Relaxed structures from a DFT study of an adlayer of (CH3)3CN on Si-terminated tetragonal MoSi2(112)

They can include metastable forms and reference structures, such as a clean host or a free molecule. Learned potentials proposed many of the starting structures, and made any amorphous part.

A slab (C20H45Mo24N5Si60), relaxed in rev-vdW-DF2 with the first 48 atoms held:
154
Lattice="12.8556 0 0 -3.222 9.6417 0 0 0 27.5" pbc="T T F"
Si 3.178 3.18 6
Si 9.606 3.18 6
Si -0.039 6.394 6
Si 6.389 6.394 6
Si 3.172 9.608 6
Si 9.6 9.608 6
Si 5.609 2.397 6.673
Si 12.036 2.397 6.673
Si 2.392 5.611 6.673
Si 8.82 5.611 6.673
Si -0.825 8.825 6.673
Si 5.603 8.825 6.673
Mo 1.581 1.583 7.321
Mo 8.009 1.583 7.321
Mo 4.793 4.797 7.321
Mo 11.22 4.797 7.321
Mo 1.576 8.011 7.321
Mo 8.004 8.011 7.321
Si 3.982 0.769 7.968
Si 10.41 0.769 7.968
Si 0.765 3.983 7.968
Si 7.193 3.983 7.968
Si 3.977 7.197 7.968
Si 10.404 7.197 7.968
Si 3.196 3.199 8.641
Si 9.624 3.199 8.641
Si -0.02 6.413 8.641
Si 6.407 6.413 8.641
Si 3.191 9.627 8.641
Si 9.619 9.627 8.641
Mo 5.597 2.385 9.289
Mo 12.024 2.385 9.289
Mo 2.38 5.599 9.289
Mo 8.808 5.599 9.289
Mo -0.836 8.813 9.289
Mo 5.591 8.813 9.289
Si 1.57 1.571 9.937
Si 7.997 1.571 9.937
Si 4.781 4.785 9.937
Si 11.209 4.785 9.937
Si 1.564 7.999 9.937
Si 7.992 7.999 9.937
Si 4 0.787 10.609
Si 10.428 0.787 10.609
Si 0.784 4.001 10.609
Si 7.212 4.001 10.609
Si 3.995 7.215 10.609
Si 10.423 7.215 10.609
Mo 3.196 3.188 11.311
Mo 9.618 3.214 11.307
Mo -0.017 6.405 11.284
Mo 6.38 6.397 11.345
Mo 3.176 9.633 11.287
Mo 9.617 9.608 11.276
Si -0.769 8.778 11.784
Si 5.596 8.809 11.85
Si 5.585 2.432 11.864
Si 12.054 2.376 11.913
Si 2.384 5.608 11.871
Si 8.822 5.613 11.902
Si 11.247 4.796 12.546
Si 8.029 1.625 12.572
Si 1.58 8.046 12.595
Si 8.035 8.034 12.631
Si 1.561 1.595 12.685
Si 4.806 4.827 12.763
Mo 10.427 0.781 13.128
Mo -2.376 7.214 13.141
Mo 4.022 0.792 13.183
Mo 0.791 4.004 13.188
Mo 7.222 4.01 13.198
Mo 3.923 7.251 13.239
Si 9.8 3.066 13.845
Si 12.705 0.001 13.906
Si 3.101 3.357 13.885
Si 3.13 9.603 13.883
Si 6.536 6.357 13.952
Si -1.066 9.097 14.122
Si -0.353 6.094 14.171
Si 5.492 9.119 14.245
Si 5.819 2.28 14.314
Si 8.816 5.906 14.405
Si 2.1 5.893 14.451
N 8.818 4.139 14.909
N 4.111 2.296 14.95
Si -0.382 2.414 14.976
N 5.508 7.462 14.955
N 0.741 6.288 15.564
H 7.839 1.887 15.901
H 3.265 0.035 16.246
H 1.891 1.206 16.214
H 9.586 1.839 16.274
H 6.544 4.054 16.295
C 3.854 2.079 16.437
C 8.671 3.804 16.382
C 8.63 2.301 16.547
H 5.28 5.365 16.455
H 7.641 7.182 16.524
C 5.452 7.505 16.467
H -1.105 8.145 16.528
H 3.588 8.628 16.477
N -0.427 2.265 16.597
H -1.651 6.487 16.647
H 5.644 0.849 16.691
C 2.867 0.966 16.661
H 2.226 3.485 16.673
H 3.853 4.218 16.688
H 3.764 6.225 16.718
H 1.588 8.541 16.699
H 7.114 8.84 16.703
H 9.117 9.274 16.678
H 5.041 9.632 16.715
H 10.802 4.109 16.807
C 7.382 4.384 16.919
H 7.41 5.474 16.912
C 4.577 8.665 16.942
C 3.265 3.359 17.009
H 9.734 5.545 17.038
C 4.834 6.219 16.965
C 0.475 6.701 16.97
C 6.863 7.808 16.978
C 9.816 4.455 17.15
C -0.955 7.211 17.078
C 5.147 1.707 17.165
H 5.853 2.54 17.21
H 0.029 4.615 17.468
C 1.447 7.768 17.462
C 12.762 0.014 17.618
H 8.395 2.048 17.591
H -2.236 9.525 17.575
H 2.727 0.82 17.742
H 2.419 7.326 17.701
C -0.486 1.494 17.831
H 10.262 0.875 17.931
H 1.663 5.146 17.922
C 0.613 5.46 17.862
H 7.225 4.061 17.961
H 4.456 8.608 18.036
H 3.271 3.329 18.11
H 4.948 6.094 18.054
H -1.22 7.384 18.132
H 6.917 7.717 18.075
H 4.906 1.417 18.2
H 9.723 4.238 18.225
H 1.065 8.245 18.379
H 9.168 9.028 18.445
C 10.979 1.471 18.501
H 1.451 2.29 18.498
H 10.583 2.483 18.634
C 0.448 2.118 18.894
H 0.273 5.694 18.885
H 0.047 3.084 19.235
H 11.077 1.01 19.497
H 0.523 1.452 19.769

A slab (C20H45Mo24N5Si60), relaxed in rev-vdW-DF2 with the first 48 atoms held:
154
Lattice="12.8556 0 0 -3.222 9.6417 0 0 0 27.5" pbc="T T F"
Si 3.178 3.18 6
Si 9.606 3.18 6
Si -0.039 6.394 6
Si 6.389 6.394 6
Si 3.172 9.608 6
Si 9.6 9.608 6
Si 5.609 2.397 6.673
Si 12.036 2.397 6.673
Si 2.392 5.611 6.673
Si 8.82 5.611 6.673
Si -0.825 8.825 6.673
Si 5.603 8.825 6.673
Mo 1.581 1.583 7.321
Mo 8.009 1.583 7.321
Mo 4.793 4.797 7.321
Mo 11.22 4.797 7.321
Mo 1.576 8.011 7.321
Mo 8.004 8.011 7.321
Si 3.982 0.769 7.968
Si 10.41 0.769 7.968
Si 0.765 3.983 7.968
Si 7.193 3.983 7.968
Si 3.977 7.197 7.968
Si 10.404 7.197 7.968
Si 3.196 3.199 8.641
Si 9.624 3.199 8.641
Si -0.02 6.413 8.641
Si 6.407 6.413 8.641
Si 3.191 9.627 8.641
Si 9.619 9.627 8.641
Mo 5.597 2.385 9.289
Mo 12.024 2.385 9.289
Mo 2.38 5.599 9.289
Mo 8.808 5.599 9.289
Mo -0.836 8.813 9.289
Mo 5.591 8.813 9.289
Si 1.57 1.571 9.937
Si 7.997 1.571 9.937
Si 4.781 4.785 9.937
Si 11.209 4.785 9.937
Si 1.564 7.999 9.937
Si 7.992 7.999 9.937
Si 4 0.787 10.609
Si 10.428 0.787 10.609
Si 0.784 4.001 10.609
Si 7.212 4.001 10.609
Si 3.995 7.215 10.609
Si 10.423 7.215 10.609
Mo 3.199 3.181 11.285
Mo 9.616 3.2 11.334
Mo -0.027 6.413 11.285
Mo 6.403 6.421 11.263
Mo 3.179 9.638 11.273
Mo 9.616 9.612 11.327
Si 2.419 5.626 11.807
Si 5.613 2.415 11.863
Si 12.024 2.366 11.915
Si 8.809 5.616 11.874
Si -0.796 8.811 11.886
Si 5.596 8.845 11.879
Si 11.225 4.811 12.643
Si 1.618 8.058 12.64
Si 1.608 1.59 12.657
Si 8.032 1.585 12.711
Si 4.822 4.825 12.667
Si 7.998 8.054 12.651
Mo 0.812 3.972 13.11
Mo 4.009 7.263 13.122
Mo 4.031 0.767 13.163
Mo 10.376 0.773 13.248
Mo 7.174 4.04 13.172
Mo 10.438 7.195 13.2
Si 3.134 3.323 13.832
Si 0.174 6.292 13.777
Si 6.323 6.43 13.853
Si -3.114 9.514 13.9
Si 3.161 9.611 13.874
Si 9.654 3.123 13.972
Si 2.538 5.622 14.23
Si 5.746 2.3 14.329
Si 8.623 5.915 14.308
Si 11.96 2.594 14.402
Si -0.838 8.975 14.375
Si 5.505 8.913 14.709
N 11.934 0.855 14.988
N 8.654 4.237 15.005
N -0.737 7.252 14.977
N 4.081 2.443 15.072
H 1.572 2.951 15.998
H -1.362 4.924 16.011
H 9.258 8.092 16.048
H 6.322 4.918 16.117
H 1.706 6.93 16.139
H 0.395 4.869 16.182
H 8.617 1.927 16.259
H 6.93 2.376 16.294
H 7.499 8.329 16.306
N 5.417 8.855 16.332
C -0.459 6.854 16.434
H 3.043 0.447 16.492
C 11.89 0.493 16.47
H 1.192 0.777 16.489
C 3.665 2.521 16.549
C 8.29 4.064 16.463
H 2.519 4.353 16.529
H 3.796 6.726 16.46
C -0.514 5.335 16.571
C 8.502 8.633 16.63
C 7.912 2.622 16.722
C 2.348 3.277 16.698
H 7.519 6.076 16.742
H 10.797 2.277 16.842
C 7.168 5.032 16.805
C 0.937 7.331 16.814
H 1.003 8.42 16.778
H 2.904 9.227 16.791
H 9.805 0.766 16.929
H 4.729 4.343 16.992
C 0.318 0.992 17.111
C 3.623 1.122 17.132
H 4.642 0.729 17.196
C 10.768 1.229 17.163
H 0.246 2.076 17.249
H 9.714 5.502 17.219
H 10.318 3.837 17.299
H 10.399 7.149 17.253
H -1.433 8.592 17.297
C 4.64 3.332 17.391
C 9.433 4.461 17.399
H 5.265 6.303 17.356
C 4.354 6.905 17.39
C -1.437 7.502 17.398
H 5.622 2.864 17.474
C 4.74 8.383 17.512
H -0.615 5.059 17.633
H 1.983 3.165 17.73
H 8.613 8.367 17.693
C 3.475 9.22 17.729
H 7.878 2.419 17.803
H 6.831 4.858 17.836
H 1.177 6.999 17.836
H 6.956 0.612 17.985
H 0.455 0.536 18.103
H 3.189 1.126 18.144
H 3.748 6.568 18.249
H 10.927 1.206 18.253
H 4.228 3.413 18.411
H 9.079 4.38 18.439
H -1.133 7.258 18.429
H 2.843 8.81 18.534
H 6.553 7.945 18.666
C 5.623 8.523 18.774
H 5.886 9.573 18.962
H 5.081 8.142 19.654

A slab (C20H45Mo24N5Si60), relaxed in rev-vdW-DF2 with the first 48 atoms held:
154
Lattice="12.8556 0 0 -3.222 9.6417 0 0 0 27.5" pbc="T T F"
Si 3.178 3.18 6
Si 9.606 3.18 6
Si -0.039 6.394 6
Si 6.389 6.394 6
Si 3.172 9.608 6
Si 9.6 9.608 6
Si 5.609 2.397 6.673
Si 12.036 2.397 6.673
Si 2.392 5.611 6.673
Si 8.82 5.611 6.673
Si -0.825 8.825 6.673
Si 5.603 8.825 6.673
Mo 1.581 1.583 7.321
Mo 8.009 1.583 7.321
Mo 4.793 4.797 7.321
Mo 11.22 4.797 7.321
Mo 1.576 8.011 7.321
Mo 8.004 8.011 7.321
Si 3.982 0.769 7.968
Si 10.41 0.769 7.968
Si 0.765 3.983 7.968
Si 7.193 3.983 7.968
Si 3.977 7.197 7.968
Si 10.404 7.197 7.968
Si 3.196 3.199 8.641
Si 9.624 3.199 8.641
Si -0.02 6.413 8.641
Si 6.407 6.413 8.641
Si 3.191 9.627 8.641
Si 9.619 9.627 8.641
Mo 5.597 2.385 9.289
Mo 12.024 2.385 9.289
Mo 2.38 5.599 9.289
Mo 8.808 5.599 9.289
Mo -0.836 8.813 9.289
Mo 5.591 8.813 9.289
Si 1.57 1.571 9.937
Si 7.997 1.571 9.937
Si 4.781 4.785 9.937
Si 11.209 4.785 9.937
Si 1.564 7.999 9.937
Si 7.992 7.999 9.937
Si 4 0.787 10.609
Si 10.428 0.787 10.609
Si 0.784 4.001 10.609
Si 7.212 4.001 10.609
Si 3.995 7.215 10.609
Si 10.423 7.215 10.609
Mo 3.198 3.187 11.292
Mo 9.608 3.206 11.312
Mo -0.03 6.409 11.289
Mo 6.408 6.411 11.263
Mo 3.188 9.624 11.342
Mo 9.621 9.621 11.283
Si 2.408 5.61 11.827
Si -0.804 8.811 11.848
Si 5.593 8.841 11.841
Si 5.599 2.41 11.874
Si 12.031 2.405 11.896
Si 8.831 5.608 11.867
Si 4.816 4.824 12.641
Si 8.053 8.038 12.561
Si 1.564 1.607 12.683
Si 8.027 1.587 12.686
Si 11.211 4.794 12.743
Si 1.633 8.042 12.696
Mo 4.01 0.759 13.204
Mo 10.446 0.787 13.158
Mo 0.753 3.983 13.164
Mo 7.188 4.049 13.151
Mo 4.069 7.209 13.167
Mo 10.4 7.225 13.183
Si 3.074 3.364 13.821
Si 0.15 6.349 13.8
Si 6.403 6.393 13.834
Si 9.694 3.099 13.905
Si 9.55 9.612 13.899
Si 6.33 0.014 14.064
Si 5.785 2.321 14.323
Si 2.414 5.672 14.27
Si 8.685 5.855 14.339
Si 5.863 8.74 14.255
Si -0.99 9.032 14.268
Si 11.996 2.42 14.798
N 4.048 2.377 14.944
N -0.858 7.335 14.904
N 8.636 4.145 14.961
N 4.269 8.681 15.111
H -1.451 4.979 15.922
H 7.58 1.863 15.993
H 6.129 4.2 16.033
H 4.797 6.173 16.031
H 1.562 1.965 16.06
H 2.547 0.49 16.252
H 0.28 5.095 16.254
H 1.364 7.304 16.313
C 3.679 2.303 16.413
N 11.613 2.369 16.401
C 8.26 3.89 16.409
C -0.778 6.993 16.375
H 9.303 2.018 16.462
C -0.705 5.49 16.539
H 6.667 7.896 16.453
H 5.026 0.674 16.602
C 2.405 1.52 16.608
H 2.574 4.183 16.605
H 9.953 7.446 16.565
C 4.482 8.244 16.592
C 8.285 2.392 16.652
C 6.91 4.516 16.735
H 6.975 5.615 16.683
H 3.184 6.502 16.691
H 0.305 0.417 16.847
H 4.336 4.335 16.809
C 4.248 6.757 16.779
H 6.21 9.589 16.79
C 0.509 7.592 16.942
C 3.475 3.696 17.008
C 5.943 8.541 16.983
H 0.461 8.686 16.983
C 4.795 1.595 17.145
H 9.319 5.633 17.122
C -1.962 7.584 17.119
H 5.703 2.207 17.204
H 10.243 4.1 17.233
C 9.261 4.561 17.341
H -1.808 8.654 17.26
H 2.545 8.764 17.416
H 8.39 9.475 17.431
H 6.993 0.413 17.573
H -0.878 5.231 17.588
C 3.6 8.977 17.588
C 12.447 0.508 17.666
H 2.159 1.472 17.676
C 11.943 1.954 17.748
H 8.026 2.185 17.701
H 0.868 3.261 17.746
H 6.619 4.247 17.762
H 4.587 6.46 17.785
H 0.683 7.215 17.964
H 3.352 3.61 18.1
H -2.058 7.13 18.117
H 6.074 8.346 18.06
H 4.49 1.331 18.17
H 9.97 1.204 18.403
C 0.117 2.887 18.445
H 8.918 4.45 18.383
H 0.057 0.172 18.609
H 3.847 8.61 18.598
C 10.751 1.893 18.74
H 10.306 2.875 18.927
H -0.396 3.757 18.88
H 0.623 2.364 19.274
H 11.136 1.515 19.701

A slab (C24H54Mo24N6Si60), relaxed in rev-vdW-DF2 with the first 48 atoms held:
168
Lattice="12.8556 0 0 -3.222 9.6417 0 0 0 27.5" pbc="T T F"
Si 3.178 3.18 6
Si 9.606 3.18 6
Si -0.039 6.394 6
Si 6.389 6.394 6
Si 3.172 9.608 6
Si 9.6 9.608 6
Si 5.609 2.397 6.673
Si 12.036 2.397 6.673
Si 2.392 5.611 6.673
Si 8.82 5.611 6.673
Si -0.825 8.825 6.673
Si 5.603 8.825 6.673
Mo 1.581 1.583 7.321
Mo 8.009 1.583 7.321
Mo 4.793 4.797 7.321
Mo 11.22 4.797 7.321
Mo 1.576 8.011 7.321
Mo 8.004 8.011 7.321
Si 3.982 0.769 7.968
Si 10.41 0.769 7.968
Si 0.765 3.983 7.968
Si 7.193 3.983 7.968
Si 3.977 7.197 7.968
Si 10.404 7.197 7.968
Si 3.196 3.199 8.641
Si 9.624 3.199 8.641
Si -0.02 6.413 8.641
Si 6.407 6.413 8.641
Si 3.191 9.627 8.641
Si 9.619 9.627 8.641
Mo 5.597 2.385 9.289
Mo 12.024 2.385 9.289
Mo 2.38 5.599 9.289
Mo 8.808 5.599 9.289
Mo -0.836 8.813 9.289
Mo 5.591 8.813 9.289
Si 1.57 1.571 9.937
Si 7.997 1.571 9.937
Si 4.781 4.785 9.937
Si 11.209 4.785 9.937
Si 1.564 7.999 9.937
Si 7.992 7.999 9.937
Si 4 0.787 10.609
Si 10.428 0.787 10.609
Si 0.784 4.001 10.609
Si 7.212 4.001 10.609
Si 3.995 7.215 10.609
Si 10.423 7.215 10.609
Mo 3.207 3.192 11.274
Mo 9.615 3.203 11.323
Mo -0.024 6.412 11.287
Mo 6.384 6.413 11.281
Mo 3.187 9.611 11.276
Mo 9.605 9.623 11.31
Si 5.609 2.434 11.802
Si 12.019 2.38 11.892
Si 2.421 5.62 11.939
Si 8.824 5.626 11.862
Si -0.793 8.808 11.864
Si 5.578 8.801 11.965
Si 1.603 1.612 12.628
Si 11.226 4.835 12.647
Si 1.591 8.053 12.624
Si 8.056 1.587 12.656
Si 4.842 4.837 12.662
Si 7.998 8.068 12.658
Mo 4.043 0.792 13.099
Mo 0.775 3.977 13.114
Mo 7.224 4.048 13.15
Mo -2.413 7.22 13.152
Mo 10.386 0.803 13.275
Mo 3.988 7.227 13.265
Si 3.069 3.473 13.816
Si 0.365 6.32 13.871
Si 6.339 6.442 13.888
Si -3.1 9.528 13.886
Si 3.14 9.607 13.85
Si 9.629 3.165 13.987
Si 5.833 2.286 14.15
Si -0.854 2.6 14.34
Si 8.639 5.905 14.291
Si -0.842 9.028 14.319
N 4.121 2.353 14.733
N -0.835 7.277 14.831
Si 5.325 9.249 14.924
N 12.037 0.908 14.996
N 8.681 4.274 15.107
Si 2.736 6.1 15.418
H -1.594 4.909 15.693
H 8.299 8.237 15.776
H 2.002 1.587 15.981
H 7.135 2.31 15.982
H 5.656 3.595 16.143
H 6.349 5.311 16.148
H 4.176 0.123 16.17
C 3.998 2.271 16.217
H 0.118 5.045 16.202
H 9.659 6.679 16.276
C -1.044 6.889 16.274
H 9.942 1.659 16.399
H 2.114 3.315 16.409
C -0.904 5.389 16.401
H -2.592 8.322 16.37
C 11.82 0.631 16.47
H 5.695 0.939 16.512
N 5.043 9.37 16.519
C 2.545 2.32 16.589
C 8.201 4.137 16.565
H 6.931 8.923 16.631
C 8.016 8.873 16.625
C 4.615 0.977 16.696
H 11.383 2.696 16.654
H 4.19 4.375 16.719
C -2.416 7.308 16.715
C 7.691 2.735 16.828
C 4.773 3.451 16.762
C 10.899 1.737 16.916
C 7.184 5.243 16.853
H 7.69 6.219 16.854
H 0.953 7.583 16.871
H 8.5 2.038 17.016
N 2.518 5.809 16.998
H 1.078 0.268 17.097
C -0.097 7.674 17.17
H -0.388 8.733 17.176
C 0.18 0.812 17.386
H -1.182 5.083 17.41
H 0.423 1.874 17.475
H 10.151 3.748 17.527
H 4.559 6.931 17.525
H 8.35 8.395 17.554
H 2.429 2.07 17.651
H 7.05 2.73 17.716
C 9.262 4.353 17.666
H 4.448 0.869 17.777
H 5.102 3.281 17.791
H 9.547 5.398 17.782
H 6.274 7.34 17.79
H 10.355 7.289 17.812
H 0.832 3.879 17.93
H 6.77 5.091 17.861
H 2.79 8.858 17.863
C 4.952 9.036 17.928
H 10.751 1.739 17.998
C 5.251 7.544 18.115
H -0.203 7.308 18.199
H -0.119 0.46 18.386
H 6.615 0.816 18.38
C 2.287 5.473 18.419
C 3.553 9.377 18.449
H 8.795 4.04 18.614
C 1.007 4.646 18.69
H 3.4 3.599 18.8
H 0.122 5.287 18.753
H 6.955 9.563 18.755
C 9.118 0.144 18.915
H 8.96 1.23 18.891
H 4.418 5.071 18.858
H 1.583 7.521 18.929
C 3.43 4.655 19.081
H 5.181 7.257 19.178
C 2.187 6.714 19.34
H 3.451 9.098 19.507
H 3.179 7.106 19.567
H 1.11 4.145 19.665
H 5.645 9.445 19.931
H 3.278 4.706 20.17
H 1.733 6.396 20.292

A slab (C24H54Mo24N6Si60), relaxed in rev-vdW-DF2 with the first 48 atoms held:
168
Lattice="12.8556 0 0 -3.222 9.6417 0 0 0 27.5" pbc="T T F"
Si 3.178 3.18 6
Si 9.606 3.18 6
Si -0.039 6.394 6
Si 6.389 6.394 6
Si 3.172 9.608 6
Si 9.6 9.608 6
Si 5.609 2.397 6.673
Si 12.036 2.397 6.673
Si 2.392 5.611 6.673
Si 8.82 5.611 6.673
Si -0.825 8.825 6.673
Si 5.603 8.825 6.673
Mo 1.581 1.583 7.321
Mo 8.009 1.583 7.321
Mo 4.793 4.797 7.321
Mo 11.22 4.797 7.321
Mo 1.576 8.011 7.321
Mo 8.004 8.011 7.321
Si 3.982 0.769 7.968
Si 10.41 0.769 7.968
Si 0.765 3.983 7.968
Si 7.193 3.983 7.968
Si 3.977 7.197 7.968
Si 10.404 7.197 7.968
Si 3.196 3.199 8.641
Si 9.624 3.199 8.641
Si -0.02 6.413 8.641
Si 6.407 6.413 8.641
Si 3.191 9.627 8.641
Si 9.619 9.627 8.641
Mo 5.597 2.385 9.289
Mo 12.024 2.385 9.289
Mo 2.38 5.599 9.289
Mo 8.808 5.599 9.289
Mo -0.836 8.813 9.289
Mo 5.591 8.813 9.289
Si 1.57 1.571 9.937
Si 7.997 1.571 9.937
Si 4.781 4.785 9.937
Si 11.209 4.785 9.937
Si 1.564 7.999 9.937
Si 7.992 7.999 9.937
Si 4 0.787 10.609
Si 10.428 0.787 10.609
Si 0.784 4.001 10.609
Si 7.212 4.001 10.609
Si 3.995 7.215 10.609
Si 10.423 7.215 10.609
Mo 3.209 3.191 11.277
Mo 9.614 3.203 11.319
Mo -0.024 6.416 11.285
Mo 6.379 6.414 11.286
Mo 3.187 9.608 11.28
Mo 9.604 9.62 11.313
Si 5.611 2.435 11.803
Si 12.019 2.377 11.893
Si 8.822 5.626 11.863
Si -0.794 8.81 11.864
Si 2.417 5.617 11.952
Si 5.575 8.8 11.97
Si 1.6 1.605 12.622
Si 11.218 4.826 12.644
Si 1.594 8.052 12.617
Si 8.059 1.592 12.657
Si 4.84 4.833 12.666
Si 7.997 8.07 12.661
Mo 4.048 0.79 13.095
Mo 0.777 3.973 13.111
Mo 7.222 4.051 13.153
Mo -2.41 7.217 13.154
Mo 10.383 0.804 13.276
Mo 3.979 7.226 13.287
Si 3.055 3.425 13.814
Si 0.28 6.282 13.832
Si 3.145 9.612 13.848
Si 6.341 6.447 13.886
Si -3.101 9.526 13.897
Si 9.631 3.172 13.991
Si 5.837 2.286 14.153
Si -0.858 2.611 14.341
Si 8.64 5.907 14.295
Si -0.841 9.04 14.319
N 4.127 2.338 14.742
N -0.821 7.292 14.841
Si 5.325 9.256 14.949
N 12.035 0.918 14.998
N 8.674 4.277 15.112
Si 2.857 6.165 15.493
H -1.591 4.921 15.713
H 8.311 8.255 15.792
H 2.026 1.488 16.012
H 7.145 2.303 15.999
H 4.234 0.081 16.133
H 6.32 5.292 16.126
C 4.007 2.225 16.223
H 5.644 3.573 16.186
H 0.123 5.055 16.215
H 9.903 1.652 16.34
H 9.67 6.73 16.273
C -1.029 6.905 16.284
H 2.102 3.226 16.398
C -0.897 5.403 16.417
H -2.553 8.363 16.386
C 11.795 0.658 16.471
H 5.731 0.922 16.514
N 5.046 9.357 16.546
C 2.557 2.246 16.602
H 11.317 2.719 16.613
C 8.185 4.15 16.567
C 8.023 8.888 16.641
C 4.647 0.934 16.681
C -2.397 7.341 16.722
H 6.937 8.911 16.659
C 7.688 2.745 16.846
C 4.759 3.406 16.793
H 4.161 4.319 16.759
C 7.152 5.246 16.837
H 7.643 6.23 16.824
C 10.845 1.754 16.879
H 0.974 7.58 16.883
H 8.503 2.063 17.055
N 2.585 5.846 17.051
H 1.019 0.289 17.198
C -0.075 7.68 17.181
H -0.357 8.741 17.188
C 0.129 0.878 17.412
H 0.396 1.938 17.437
H -1.175 5.103 17.428
H 10.131 3.787 17.55
H 4.632 6.928 17.589
H 8.38 8.423 17.568
H 2.45 2.018 17.671
H 7.037 2.747 17.727
C 9.239 4.394 17.668
H 4.467 0.802 17.758
H 5.079 3.223 17.823
H 6.736 5.103 17.844
H 9.522 5.442 17.758
H 10.37 7.314 17.819
H 0.904 3.901 17.919
H 6.331 7.374 17.898
H 2.811 8.844 17.912
H 10.673 1.771 17.956
C 4.971 9.048 17.964
H -0.186 7.313 18.209
C 5.294 7.565 18.186
H 12.639 0.603 18.422
H 6.619 0.817 18.4
C 2.335 5.494 18.464
C 3.571 9.381 18.486
H 8.768 4.105 18.621
C 1.055 4.658 18.694
H 0.167 5.294 18.745
H 6.97 9.617 18.772
C 9.131 0.182 18.938
H 8.953 1.264 18.912
H 3.429 3.614 18.855
H 4.465 5.072 18.898
H 1.593 7.524 18.982
C 3.472 4.671 19.129
H 5.195 7.297 19.251
C 2.207 6.724 19.394
H 3.476 9.118 19.549
H 3.191 7.13 19.635
H 1.138 4.144 19.665
H 5.671 9.482 19.958
H 3.325 4.731 20.218
H 1.748 6.389 20.338

A slab (C24H54Mo24N6Si60), relaxed in rev-vdW-DF2 with the first 48 atoms held:
168
Lattice="12.8556 0 0 -3.222 9.6417 0 0 0 27.5" pbc="T T F"
Si 3.178 3.18 6
Si 9.606 3.18 6
Si -0.039 6.394 6
Si 6.389 6.394 6
Si 3.172 9.608 6
Si 9.6 9.608 6
Si 5.609 2.397 6.673
Si 12.036 2.397 6.673
Si 2.392 5.611 6.673
Si 8.82 5.611 6.673
Si -0.825 8.825 6.673
Si 5.603 8.825 6.673
Mo 1.581 1.583 7.321
Mo 8.009 1.583 7.321
Mo 4.793 4.797 7.321
Mo 11.22 4.797 7.321
Mo 1.576 8.011 7.321
Mo 8.004 8.011 7.321
Si 3.982 0.769 7.968
Si 10.41 0.769 7.968
Si 0.765 3.983 7.968
Si 7.193 3.983 7.968
Si 3.977 7.197 7.968
Si 10.404 7.197 7.968
Si 3.196 3.199 8.641
Si 9.624 3.199 8.641
Si -0.02 6.413 8.641
Si 6.407 6.413 8.641
Si 3.191 9.627 8.641
Si 9.619 9.627 8.641
Mo 5.597 2.385 9.289
Mo 12.024 2.385 9.289
Mo 2.38 5.599 9.289
Mo 8.808 5.599 9.289
Mo -0.836 8.813 9.289
Mo 5.591 8.813 9.289
Si 1.57 1.571 9.937
Si 7.997 1.571 9.937
Si 4.781 4.785 9.937
Si 11.209 4.785 9.937
Si 1.564 7.999 9.937
Si 7.992 7.999 9.937
Si 4 0.787 10.609
Si 10.428 0.787 10.609
Si 0.784 4.001 10.609
Si 7.212 4.001 10.609
Si 3.995 7.215 10.609
Si 10.423 7.215 10.609
Mo 3.193 3.184 11.24
Mo 9.612 3.186 11.301
Mo -0.026 6.431 11.274
Mo 6.389 6.424 11.281
Mo 3.198 9.62 11.277
Mo 9.638 9.604 11.338
Si 12.057 2.368 11.802
Si 5.524 2.514 11.797
Si 8.806 5.606 11.894
Si 2.47 5.593 11.993
Si -0.812 8.791 11.963
Si 5.537 8.777 12.02
Si 1.631 8.024 12.527
Si 8.194 1.513 12.567
Si 1.655 1.626 12.628
Si 11.221 4.8 12.639
Si 8.041 8.036 12.648
Si 4.803 4.762 12.782
Mo 0.8 3.977 13.04
Mo 7.206 4.031 13.131
Mo 3.989 0.806 13.151
Mo 10.427 7.144 13.19
Mo 10.463 0.758 13.259
Mo 3.973 7.198 13.322
Si 6.266 1.68 13.849
Si 0.279 6.22 13.77
Si 6.371 6.413 13.849
Si 9.643 3.078 13.926
Si 3.14 3.213 13.88
Si -2.892 9.494 13.941
Si -0.855 2.634 14.133
Si 8.653 5.847 14.371
Si 2.558 9.073 14.478
Si -0.592 8.941 14.653
N 12.168 1.012 14.861
N -0.78 7.146 14.901
N 8.592 4.11 14.986
Si 6.137 8.787 15.037
Si 3.519 5.591 15.373
N 0.998 9.459 15.425
H 5.968 4.109 15.629
H -0.337 4.529 15.65
H 5.15 2.338 15.841
H 10.767 4.839 15.775
H 7.116 1.923 15.939
H 1.609 1.607 15.995
C -1.113 5.037 16.229
C 12.366 1.197 16.35
H 3.466 2.434 16.332
H 0.666 3.067 16.318
H 6.676 5.586 16.301
C -0.816 6.513 16.306
H 10.943 2.819 16.378
C 7.997 3.844 16.367
C 6.624 4.494 16.423
H -2.625 9.071 16.425
H 8.782 1.81 16.474
H 1.246 5.895 16.493
C 0.773 2.011 16.583
C 4.443 2.024 16.614
C 7.853 2.362 16.621
N 6.317 8.827 16.642
H 8.49 8.84 16.704
H 6.598 0.259 16.761
C 4.407 0.52 16.766
H 10.014 7.115 16.752
H 0.994 7.611 16.796
H 10.324 1.242 16.936
C 11.182 1.914 16.949
C 0.556 6.625 16.93
C 9.35 9.477 16.926
N 3.511 5.467 16.98
C -1.86 7.093 17.239
H -1.098 4.638 17.252
H 9.039 5.499 17.332
C 5.714 0.025 17.367
H 2.317 0.267 17.379
H 6.162 4.291 17.39
C 8.838 4.439 17.5
H 2.469 8.579 17.48
H 4.752 2.478 17.561
H 9.782 3.908 17.644
H -1.601 8.08 17.607
H 1.015 1.951 17.651
H 7.503 2.199 17.651
C 3.321 0.182 17.8
H 4.504 7.351 17.799
H 6.93 6.423 17.927
H 11.405 2.222 17.982
H 2.663 3.073 18.018
H 0.474 6.406 18
H 9.546 9.503 18.008
H 1.302 4.217 18.071
H -1.927 6.434 18.118
H 8.305 7.529 18.115
C 6.318 8.502 18.06
H 0.231 8.823 18.226
H 5.855 0.475 18.363
H 8.263 4.354 18.436
C 3.251 5.132 18.383
C 7.269 7.34 18.409
C 2.271 3.961 18.514
C 4.929 8.073 18.506
H 3.393 0.902 18.631
H 2.459 7.204 18.624
H 4.279 8.946 18.584
H 9.291 0.925 18.794
H 4.933 3.761 18.79
C 9.906 0.038 19.002
H 10.963 0.318 18.96
C 4.534 4.719 19.143
H 5.316 5.48 19.064
C 2.62 6.307 19.218
H 7.258 7.175 19.499
H 4.988 7.624 19.507
H 2.11 3.722 19.579
H 1.651 6 19.637
H 6.47 9.36 20.033
H 3.26 6.582 20.064
H 4.287 4.59 20.209
